Relaxed structures from a DFT study of an O vacancy near the interface of amorphous SiO2 on amorphous InGaZnO4 (model 2)

They can include metastable forms and reference structures, such as a clean host or a free molecule. Learned potentials proposed many of the starting structures, and made any amorphous part.

A reaction's end (Ga20HIn20O149Si35Zn20, charge +1), relaxed in r2SCAN:
245
Lattice="11 0 0 0 11 0 0 0 26.7144" pbc="T T T"
In 8.445 5.746 0.111
O 3.502 9.039 0.127
In 10.901 9.013 0.095
Zn 8.992 1.266 0.241
O 6.939 1.49 0.191
Zn 10.782 3.554 0.553
O 7.182 3.993 0.556
Zn 5.799 0.159 0.845
O 6.707 6.899 0.785
O 6.702 9.486 0.851
Ga 2.489 10.496 1.05
O 9.685 10.618 0.972
Zn 2.547 7.552 1.152
O 9.659 7.906 1.482
O 4.152 0.101 1.724
Zn 2.456 2.494 1.653
O 3.832 6.284 1.69
O 9.573 2.532 1.831
O 1.424 9.139 1.793
O 1.102 4.027 1.951
O 1.58 0.844 2.129
In 8.38 9.406 2.216
Zn 10.511 0.751 2.438
Zn 10.366 6.402 2.43
In 7.963 3.716 2.587
In 5.602 6.745 2.553
O 3.517 3.354 2.954
O 1.235 6.765 2.998
In 2.724 5.255 3.145
Ga 4.478 10.33 3.399
O 6.67 2.35 3.498
O 7.17 8.017 3.456
O 8.86 10.965 3.524
Ga 1.58 8.503 3.603
In 0.223 3.421 3.704
O 6.862 5.315 3.676
O 3.512 8.771 3.707
O 6.277 10.524 3.672
Zn 4.794 2.431 3.985
Zn 1.862 0.679 4.173
O 0.155 1.517 4.319
Ga 7.372 0.921 4.413
O 4.423 6.241 4.397
O 3.782 0.671 4.456
O 9.354 3.934 4.475
O 9.778 6.479 4.515
Ga 7.977 6.71 4.457
H 9.475 4.93 4.558
O 0.855 9.901 4.601
O 1.523 4.588 5.091
Zn 6.773 9.214 5.094
Zn 9.994 10.956 5.19
Ga 5.693 5.1 5.303
Ga 3.743 7.722 5.445
O 4.557 3.625 5.616
O 1.817 7.702 5.564
O 8.644 1.331 5.75
O 8.505 9.389 5.901
O 6.831 6.734 6.002
O 5.037 9.068 5.955
O 6.165 0.982 6.246
Ga 2.759 3.611 6.17
In 0.268 6.28 6.183
O 2.449 1.784 6.409
O 7.046 4.228 6.371
In 4.213 0.206 6.509
Ga 1.097 9.433 6.455
In 9.137 3.196 6.551
O 0.012 10.932 6.93
O 4.134 6.667 7.007
O 9.568 5.261 7.13
O 2.708 9.86 7.229
Zn 6.135 2.728 7.264
Zn 7.819 0.475 7.381
Ga 7.756 5.727 7.351
Zn 5.686 7.824 7.429
O 10.872 8.267 7.419
Ga 0.928 1.415 7.461
O 10.985 2.996 7.524
Ga 9.044 8.801 7.533
O 2.835 4.152 7.918
O 8.033 2.324 8.188
O 1.122 6.087 8.203
Ga 3.052 6.006 8.347
O 8.169 7.377 8.32
O 4.434 0.623 8.591
O 8.371 10.124 8.678
Zn 0.235 4.428 8.844
Zn 3.337 2.507 8.873
O 5.397 3.067 9.002
O 5.456 8.76 9.015
O 1.7 1.371 9.136
O 7.214 5.202 9.077
Ga 0.679 7.807 9.218
In 3.569 9.717 9.152
O 2.606 7.754 9.513
O 4.219 5.785 9.805
Ga 8.735 6.149 9.817
Ga 8.614 2.71 9.876
Ga 5.663 4.632 9.938
O 0.492 9.559 10.012
Zn 9.805 10.541 9.977
O 9.958 1.476 10.158
O 9.506 4.375 10.199
O 10.328 7.067 10.206
In 5.275 1.343 10.438
In 6.976 8.898 10.369
Ga 0.69 1.946 10.532
O 3.693 2.645 10.848
O 1.04 3.798 10.775
O 3.494 10.575 11.049
O 7.35 2.146 11.123
Ga 3.721 7.079 11.133
O 7.891 7.085 11.177
O 6.085 10.627 11.316
O 8.706 9.718 11.475
Ga 2.733 3.911 11.653
In 1.568 10.101 11.717
O 5.917 4.728 11.762
O 5.334 7.881 11.847
Zn 10.559 4.645 11.949
O 0.912 1.086 12.116
O 3.001 5.674 12.222
In 9.67 7.94 12.232
O 2.718 8.251 12.264
In 7.622 0.38 12.456
Zn 6.928 3.38 12.701
O 10.799 6.297 12.826
In 6.707 6.396 12.787
In 4.384 9.647 12.773
Zn 1.484 7.028 13.172
O 0.305 9.065 13.268
O 2.556 3.418 13.415
O 6.188 1.825 13.494
O 8.093 4.733 13.538
O 10.339 3.447 13.611
O 9.008 0.704 13.836
O 8.179 7.59 13.814
O 2.452 10.47 13.784
In 0.947 2.08 13.913
O 5.633 10.46 14.183
In 3.469 5.052 14.268
O 5.275 6.214 14.392
Si 1.141 9.839 14.467
Si 9.179 4.086 14.589
Si 5.624 0.974 14.766
O 0.182 0.059 14.993
O 2.179 6.484 15.073
Si 9.537 10.976 15.147
O 4.158 1.506 15.219
O 8.98 9.488 15.342
O 8.294 3.018 15.43
Si 8.176 8.101 15.352
O 4.027 8.227 15.603
O 1.656 2.469 15.741
Si 5.301 7.227 15.697
O 1.429 8.888 15.729
O 9.869 4.999 15.756
O 6.606 8.137 15.779
Si 2.523 7.752 16.049
O 6.606 1.137 16.058
Si 3.182 2.388 16.141
O 3.908 3.956 16.145
O 9.203 0.79 16.491
Si 7.99 1.853 16.506
O 8.867 7.216 16.49
O 5.1 6.206 16.938
Si 9.407 5.824 17.081
Si 4.663 4.731 17.424
O 2.548 7.515 17.63
O 3.192 1.909 17.668
O 5.928 3.885 17.878
O 8.246 5.059 17.906
O 7.982 2.418 18.015
O 10.566 6.167 18.153
O 0.758 0.743 18.397
Si 7.412 3.831 18.535
O 3.624 4.822 18.627
Si 2.026 1.738 18.773
O 1.401 3.163 19.213
Si 2.574 7.903 19.204
O 9.875 9.735 19.254
O 2.989 9.437 19.477
Si 10.856 0.021 19.553
Si 10.855 6.524 19.717
O 1.129 7.508 19.786
O 2.889 1.064 19.97
O 3.648 7.019 20.007
O 7.391 3.879 20.145
Si 3.788 5.426 20.133
O 9.909 1.104 20.326
O 9.685 7.394 20.445
O 0.121 5.111 20.487
Si 2.552 10.592 20.539
Si 1.256 3.954 20.62
Si 9.287 8.959 20.603
O 0.954 10.496 20.638
O 5.248 5.201 20.705
O 2.646 4.703 21.009
O 7.693 9.02 20.959
Si 6.487 4.441 21.373
O 0.989 2.803 21.727
Si 9.38 0.569 21.772
O 9.809 9.957 21.834
O 7.76 0.516 21.883
O 3.177 10.485 21.998
O 5.878 3.228 22.248
Si 7.229 9.991 22.207
O 7.284 5.487 22.282
O 5.636 9.873 22.292
O 10.023 1.505 22.916
Si 4.403 10.61 23.016
Si 0.457 2.235 23.132
O 4.879 1.101 23.401
O 9.578 4.949 23.351
O 8.816 7.384 23.39
Si 8.239 5.865 23.529
Si 5.299 2.635 23.612
O 7.807 9.704 23.708
O 1.356 1.19 24.008
O 3.934 3.373 24.157
O 0.496 3.476 24.151
O 0.909 6.017 24.184
Si 10.771 4.878 24.41
Si 8.845 8.656 24.39
O 3.921 9.917 24.386
O 6.428 2.845 24.773
O 3.163 7.361 24.769
O 10.273 9.18 24.863
O 7.572 5.631 24.955
Si 1.989 6.387 25.326
O 5.548 8.226 25.445
Si 3.982 8.637 25.352
Si 1.166 1.262 25.627
Si 3.416 3.542 25.675
O 8.15 8.179 25.817
O 2.686 4.97 25.867
O 10.266 4.89 25.969
O 10.76 1.86 26.177
O 2.359 2.351 26.219
O 1.469 10.802 26.246
Si 6.316 2.944 26.39
O 1.211 7.156 26.524
Si 6.708 8.21 26.536
O 4.702 3.214 26.665

A reaction's end (Ga20HIn20O149Si35Zn20, charge +1), relaxed in r2SCAN:
245
Lattice="11 0 0 0 11 0 0 0 26.7144" pbc="T T T"
In 8.456 5.853 0.052
In 10.996 9.026 0.08
O 7.019 1.518 0.247
O 3.525 9.056 0.158
Zn 9.058 1.201 0.278
Zn 10.761 3.56 0.593
O 7.307 4.017 0.572
O 6.727 6.911 0.728
O 6.789 9.504 0.881
Zn 5.903 0.203 0.988
O 9.758 10.561 1.014
Ga 2.545 10.517 1.121
Zn 2.621 7.562 1.22
O 9.692 7.781 1.295
Zn 2.345 2.531 1.726
O 3.909 6.265 1.708
O 4.232 0.056 1.802
O 1.462 9.157 1.839
O 9.558 2.506 1.852
H 9.29 5.361 1.883
O 1.015 4.071 2.035
O 1.627 0.834 2.203
In 8.465 9.252 2.244
Zn 10.565 0.714 2.482
Zn 10.553 6.575 2.507
In 7.835 3.421 2.626
In 5.698 6.663 2.553
O 3.539 3.341 2.922
O 1.399 6.819 2.983
In 2.775 5.234 3.171
O 6.561 1.99 3.394
O 7.44 7.67 3.391
O 6.742 5.047 3.535
Ga 4.548 10.251 3.455
O 8.902 10.831 3.536
Ga 1.663 8.55 3.669
In 10.993 3.562 3.768
O 3.564 8.727 3.778
O 6.343 10.2 3.763
Zn 4.744 2.339 3.99
Zn 1.884 0.802 4.319
O 0.116 1.605 4.273
Ga 8.25 6.119 4.312
O 9.082 4.146 4.365
O 4.443 6.21 4.421
O 3.84 0.579 4.525
Ga 7.338 0.674 4.46
O 9.983 6.738 4.461
O 0.902 9.951 4.637
O 1.48 4.616 5.066
Zn 6.909 8.731 5.074
Zn 10.033 0.018 5.177
Ga 5.685 5.022 5.253
Ga 3.79 7.663 5.509
O 4.506 3.576 5.556
O 1.855 7.713 5.607
O 8.635 1.364 5.652
O 7.005 6.577 5.741
O 5.143 8.925 6.04
Ga 2.713 3.592 6.113
In 0.252 6.297 6.127
O 8.367 9.584 6.051
O 6.198 0.908 6.251
O 2.299 1.786 6.255
In 9.04 3.247 6.428
O 6.962 4.162 6.401
In 4.335 0.012 6.528
Ga 1.079 9.445 6.474
O 10.976 10.94 6.943
O 9.51 5.308 7.122
O 4.21 6.611 7.07
O 2.706 9.834 7.238
Zn 7.901 0.387 7.311
Zn 6.144 2.619 7.304
Ga 7.685 5.728 7.29
Ga 0.854 1.472 7.412
O 10.884 3.033 7.443
O 10.817 8.274 7.409
Zn 5.693 7.808 7.622
Ga 8.987 8.788 7.562
O 2.821 4.123 7.863
O 8.045 2.268 8.134
O 1.092 6.076 8.169
O 7.877 7.438 8.21
Ga 3.023 5.963 8.337
O 4.382 0.628 8.575
Zn 3.324 2.503 8.837
Zn 0.075 4.471 8.759
O 8.36 10.085 8.775
O 5.393 3.03 9.02
O 7.154 5.199 9.039
O 1.656 1.414 9.075
Ga 0.642 7.792 9.19
O 5.339 8.803 9.154
In 3.453 9.75 9.197
O 2.559 7.734 9.506
Ga 8.583 2.681 9.827
O 4.159 5.75 9.823
Ga 8.621 6.132 9.803
Ga 5.618 4.61 9.935
O 0.504 9.55 10.026
Zn 9.822 10.544 9.999
O 9.95 1.484 10.148
O 10.168 7.14 10.06
O 9.447 4.377 10.166
In 6.971 8.968 10.372
In 5.199 1.325 10.463
Ga 0.681 1.977 10.505
O 3.642 2.678 10.821
O 1 3.824 10.759
O 7.335 2.155 11.109
Ga 3.698 7.098 11.124
O 3.468 10.647 11.076
O 7.829 7.113 11.159
O 6.063 10.648 11.367
O 8.703 9.749 11.519
Ga 2.69 3.952 11.633
O 5.9 4.739 11.75
In 1.54 10.126 11.752
Zn 10.521 4.636 11.916
O 5.293 7.88 11.896
O 0.889 1.114 12.097
O 2.963 5.709 12.229
In 9.627 7.957 12.207
O 2.696 8.294 12.24
In 7.623 0.428 12.458
Zn 6.913 3.393 12.682
O 10.797 6.333 12.692
In 6.668 6.411 12.789
In 4.37 9.663 12.785
Zn 1.459 7.068 13.159
O 0.291 9.054 13.302
O 2.534 3.44 13.397
O 6.169 1.845 13.493
O 8.073 4.748 13.523
O 10.33 3.489 13.605
O 9.008 0.765 13.837
O 8.172 7.576 13.811
O 2.422 10.492 13.801
In 0.928 2.103 13.897
O 5.584 10.486 14.218
In 3.429 5.074 14.265
O 5.255 6.199 14.41
Si 1.119 9.854 14.491
Si 9.16 4.114 14.581
Si 5.596 1.006 14.771
O 0.157 0.076 15.002
Si 9.512 0.006 15.141
O 2.138 6.518 15.063
O 4.135 1.558 15.222
Si 8.159 8.118 15.339
O 8.929 9.524 15.297
O 8.29 3.042 15.429
O 4.01 8.231 15.593
O 1.625 2.498 15.731
O 9.841 5.045 15.741
Si 5.282 7.229 15.7
O 6.59 8.134 15.767
O 1.419 8.921 15.765
O 6.581 1.178 16.061
Si 3.148 2.426 16.143
Si 2.506 7.77 16.053
O 3.86 3.999 16.158
O 9.173 0.802 16.494
Si 7.973 1.88 16.503
O 8.875 7.27 16.494
O 5.078 6.232 16.959
Si 9.387 5.862 17.076
Si 4.639 4.753 17.434
O 2.55 7.521 17.633
O 3.161 1.953 17.671
O 5.909 3.898 17.858
O 8.211 5.1 17.885
O 7.979 2.453 18.01
O 10.544 6.178 18.16
O 0.75 0.776 18.417
Si 7.393 3.861 18.517
O 3.627 4.832 18.661
Si 2.018 1.769 18.794
Si 2.573 7.919 19.206
O 1.393 3.183 19.265
O 9.873 9.775 19.275
O 2.99 9.454 19.478
Si 10.861 0.052 19.58
Si 10.847 6.547 19.72
O 1.124 7.528 19.78
O 2.899 1.084 19.971
O 3.646 7.041 20.016
O 7.369 3.903 20.126
Si 3.787 5.45 20.161
O 9.932 1.137 20.369
O 9.682 7.424 20.448
O 0.113 5.142 20.505
Si 2.566 10.612 20.542
Si 9.291 8.989 20.619
Si 1.25 3.989 20.662
O 0.968 10.517 20.651
O 5.24 5.227 20.753
O 2.64 4.741 21.041
O 7.698 9.056 20.981
Si 6.503 4.468 21.378
Si 9.402 0.59 21.81
O 0.986 2.864 21.797
O 7.78 0.548 21.912
O 9.824 9.976 21.855
O 3.204 10.517 21.996
O 7.352 5.516 22.238
Si 7.243 10.024 22.233
O 5.928 3.264 22.289
O 5.652 9.893 22.334
O 10.052 1.506 22.968
Si 4.412 10.64 23.037
Si 0.471 2.262 23.194
O 4.906 1.128 23.416
O 9.632 4.995 23.377
O 8.85 7.42 23.374
Si 8.278 5.898 23.502
Si 5.353 2.653 23.648
O 7.84 9.74 23.726
O 1.399 1.229 24.057
O 4.001 3.395 24.217
O 0.475 3.481 24.243
O 0.959 6.014 24.253
Si 8.884 8.685 24.384
O 3.894 9.952 24.397
Si 10.793 4.908 24.471
O 6.502 2.833 24.799
O 3.215 7.377 24.798
O 7.581 5.644 24.911
O 10.311 9.199 24.864
Si 2.058 6.397 25.376
O 5.578 8.325 25.446
Si 3.998 8.682 25.376
Si 1.235 1.291 25.681
Si 3.498 3.562 25.742
O 8.169 8.183 25.791
O 2.757 4.988 25.923
O 10.254 4.939 26.027
O 10.822 1.862 26.251
O 2.422 2.382 26.277
O 1.54 10.829 26.293
Si 6.41 2.97 26.414
Si 6.737 8.263 26.533
O 1.285 7.172 26.57
O 4.804 3.255 26.705

A reaction's end (Ga20HIn20O149Si35Zn20, charge +1), relaxed in r2SCAN:
245
Lattice="11 0 0 0 11 0 0 0 26.7144" pbc="T T T"
In 0.062 8.972 0.048
O 3.493 9.016 0.139
O 7.052 1.543 0.178
O 7.436 4.062 0.242
Zn 9.091 1.185 0.426
Zn 10.726 3.65 0.598
O 6.698 7.01 0.655
H 8.156 3.547 0.801
O 6.866 9.63 0.923
Ga 2.629 10.479 1.106
O 9.822 10.476 1.069
Zn 2.671 7.517 1.24
O 9.656 7.534 1.209
Zn 6.097 0.435 1.407
O 9.155 2.852 1.607
Zn 2.307 2.556 1.697
O 3.97 6.192 1.687
O 1.439 9.161 1.835
O 4.305 10.952 1.824
O 0.996 4.078 2.01
O 1.766 0.798 2.207
In 8.482 9.142 2.27
Zn 10.841 0.379 2.479
In 5.791 6.503 2.503
Zn 10.675 6.702 2.582
O 3.493 3.279 2.974
O 1.521 6.828 2.966
O 6.437 1.613 3.195
In 2.873 5.227 3.201
In 7.976 3.05 3.323
O 7.495 7.54 3.321
Ga 4.544 10.153 3.467
O 6.782 4.858 3.561
O 8.879 10.724 3.577
Ga 1.691 8.559 3.698
O 3.573 8.643 3.781
O 6.323 9.97 3.824
In 0.177 3.639 3.88
Zn 4.724 2.244 3.962
O 0.102 1.605 4.07
Zn 1.923 0.827 4.341
Ga 8.365 6.123 4.298
O 9.27 4.354 4.448
O 4.506 6.167 4.436
Ga 7.264 0.439 4.534
O 10.055 6.921 4.474
O 3.874 0.496 4.562
O 0.919 10.001 4.59
Zn 9.966 0.27 5.132
O 8.497 1.809 5.108
O 1.628 4.684 5.101
Ga 5.75 4.985 5.237
Zn 6.895 8.587 5.154
Ga 3.787 7.614 5.521
O 4.618 3.471 5.585
O 1.854 7.765 5.627
O 7.092 6.582 5.676
Ga 2.807 3.596 6.125
O 5.097 8.893 6.107
O 8.228 9.76 6.132
O 6.25 0.852 6.243
O 2.238 1.827 6.172
In 0.258 6.343 6.162
O 7.003 4.205 6.449
Ga 1.008 9.504 6.439
In 9.058 3.307 6.513
In 4.351 10.933 6.546
O 10.884 0.043 6.841
O 4.213 6.575 7.077
Zn 6.1 2.643 7.232
O 9.518 5.368 7.229
Ga 7.696 5.812 7.312
O 2.592 9.944 7.274
Ga 0.867 1.487 7.409
O 10.769 8.336 7.416
Zn 7.719 0.298 7.488
O 10.894 3.049 7.486
Ga 8.932 8.828 7.569
Zn 5.64 7.803 7.712
O 2.856 4.101 7.883
O 8.068 2.165 8.082
O 7.696 7.546 8.122
O 1.108 6.085 8.183
Ga 3.031 5.955 8.355
O 4.421 0.617 8.559
Zn 3.366 2.481 8.839
Zn 0.126 4.476 8.803
O 8.319 10.041 8.883
O 5.456 3.011 9.008
O 1.689 1.383 9.054
O 7.192 5.214 9.053
Ga 0.631 7.784 9.191
O 5.247 8.793 9.244
In 3.382 9.777 9.21
O 2.553 7.725 9.521
Ga 8.593 2.585 9.812
O 4.199 5.751 9.817
Ga 5.645 4.594 9.928
Ga 8.667 5.995 9.897
O 10.13 7.116 10.015
O 9.982 1.422 10.108
O 0.494 9.519 10.058
Zn 9.801 10.488 10.088
O 9.451 4.271 10.223
In 6.941 8.889 10.41
In 5.225 1.298 10.467
Ga 0.702 1.944 10.484
O 1.022 3.796 10.739
O 3.681 2.677 10.805
O 7.349 2.074 11.1
Ga 3.732 7.104 11.108
O 3.454 10.675 11.088
O 7.85 7.043 11.187
O 6.048 10.603 11.392
Ga 2.715 3.942 11.615
O 8.682 9.692 11.585
O 5.923 4.694 11.747
In 1.545 10.105 11.772
O 5.33 7.849 11.922
Zn 10.551 4.562 11.954
O 0.88 1.094 12.086
O 2.988 5.7 12.211
In 9.629 7.912 12.231
O 2.735 8.293 12.243
In 7.591 0.36 12.511
O 10.834 6.298 12.642
Zn 6.946 3.345 12.658
In 6.68 6.357 12.811
In 4.39 9.66 12.772
Zn 1.486 7.05 13.129
O 0.31 9.012 13.317
O 2.545 3.42 13.376
O 6.161 1.834 13.505
O 8.099 4.697 13.512
O 10.361 3.454 13.633
O 9.005 0.759 13.847
O 8.194 7.507 13.84
O 2.416 10.492 13.813
In 0.963 2.062 13.891
In 3.439 5.052 14.246
O 5.593 10.476 14.225
O 5.267 6.162 14.424
Si 1.124 9.831 14.503
Si 9.177 4.081 14.588
Si 5.594 0.995 14.784
O 0.154 0.048 15.004
O 2.141 6.499 15.031
Si 9.512 10.985 15.14
O 4.136 1.539 15.253
Si 8.167 8.092 15.348
O 8.921 9.504 15.271
O 8.31 3.014 15.44
O 4.017 8.202 15.591
O 1.626 2.478 15.729
O 9.838 5.041 15.735
Si 5.291 7.204 15.705
O 6.597 8.112 15.77
O 1.432 8.903 15.776
Si 2.51 7.738 16.032
O 6.587 1.157 16.067
Si 3.145 2.421 16.157
O 3.848 3.994 16.15
O 9.174 0.763 16.505
Si 7.982 1.848 16.505
O 8.893 7.275 16.519
O 5.093 6.214 16.971
Si 9.375 5.846 17.074
Si 4.628 4.739 17.429
O 2.539 7.451 17.605
O 3.146 1.986 17.697
O 5.884 3.855 17.843
O 8.172 5.084 17.839
O 7.981 2.429 18.006
O 10.516 6.128 18.183
O 0.731 0.806 18.403
Si 7.375 3.838 18.483
O 3.607 4.833 18.65
Si 1.998 1.787 18.812
Si 2.544 7.915 19.157
O 1.374 3.188 19.318
O 9.819 9.809 19.252
O 2.962 9.459 19.375
Si 10.836 0.065 19.552
Si 10.829 6.559 19.722
O 1.087 7.564 19.733
O 2.87 1.072 19.981
O 3.599 7.057 20.009
O 7.365 3.885 20.087
Si 3.78 5.47 20.14
O 9.943 1.169 20.36
O 9.663 7.448 20.436
O 0.136 5.185 20.545
Si 2.538 10.575 20.483
Si 9.265 9.014 20.603
O 0.941 10.479 20.595
Si 1.257 4.016 20.704
O 5.264 5.295 20.672
O 7.676 9.079 20.981
O 2.67 4.742 21.053
Si 6.505 4.512 21.306
Si 9.384 0.62 21.786
O 9.806 10.007 21.833
O 7.757 0.585 21.858
O 0.98 2.926 21.87
O 3.179 10.391 21.926
O 7.407 5.571 22.096
O 5.881 3.341 22.222
Si 7.229 10.067 22.22
O 5.647 9.893 22.363
O 10.023 1.522 22.962
Si 4.356 10.629 22.982
O 4.78 1.164 23.226
Si 0.424 2.291 23.236
O 9.649 5.106 23.343
O 8.841 7.517 23.318
Si 8.276 5.988 23.383
Si 5.29 2.652 23.534
O 7.864 9.841 23.712
O 1.353 1.268 24.104
O 3.977 3.404 24.172
O 1.002 6.006 24.237
O 0.349 3.486 24.313
Si 8.887 8.765 24.351
O 3.824 9.999 24.369
Si 10.775 4.968 24.465
O 6.469 2.734 24.658
O 7.492 5.742 24.742
O 3.271 7.388 24.766
O 10.33 9.208 24.858
Si 2.114 6.404 25.345
Si 3.994 8.732 25.348
O 5.595 8.511 25.433
Si 1.258 1.313 25.734
Si 3.536 3.58 25.713
O 8.15 8.275 25.764
O 2.802 5.004 25.901
O 10.207 5.048 26.015
O 2.475 2.4 26.276
Si 6.44 2.924 26.259
O 1.575 10.839 26.307
O 10.881 1.875 26.408
In 8.424 6.083 26.532
O 1.341 7.171 26.547
O 4.882 3.315 26.632
Si 6.722 8.431 26.55
